Relaxed crystal structures

MgTiB4 (P6/mmm), relaxed in r2SCAN:
{"group": "P6/mmm", "cell": {"a": 3.039, "c": 6.8}, "sites": [["Mg", "1a", 0, 0, 0], ["Ti", "1b", 0, 0, 0.5], ["B", "4h", "1/3", "2/3", 0.2657]]}

MgTiB4 (Immm), relaxed in r2SCAN:
{"group": "Immm", "cell": {"a": 3.041, "b": 5.275, "c": 6.708}, "sites": [["Mg", "2a", 0, 0, 0], ["Ti", "2c", 0.5, 0.5, 0], ["B", "8l", 0, 0.333, 0.2454]]}

TiBeB4 (P6/mmm), relaxed in r2SCAN:
{"group": "P6/mmm", "cell": {"a": 2.972, "c": 6.255}, "sites": [["Be", "1a", 0, 0, 0], ["Ti", "1b", 0, 0, 0.5], ["B", "4h", "1/3", "2/3", 0.2387]]}

TiBeB (P-6m2), relaxed in r2SCAN:
{"group": "P-6m2", "cell": {"a": 3.267, "c": 3.152}, "sites": [["Ti", "1a", 0, 0, 0], ["Be", "1d", "1/3", "2/3", 0.5], ["B", "1f", "2/3", "1/3", 0.5]]}

NaVB4 (P6/mmm), relaxed in r2SCAN:
{"group": "P6/mmm", "cell": {"a": 2.972, "c": 7.397}, "sites": [["Na", "1a", 0, 0, 0], ["V", "1b", 0, 0, 0.5], ["B", "4h", "1/3", "2/3", 0.2955]]}
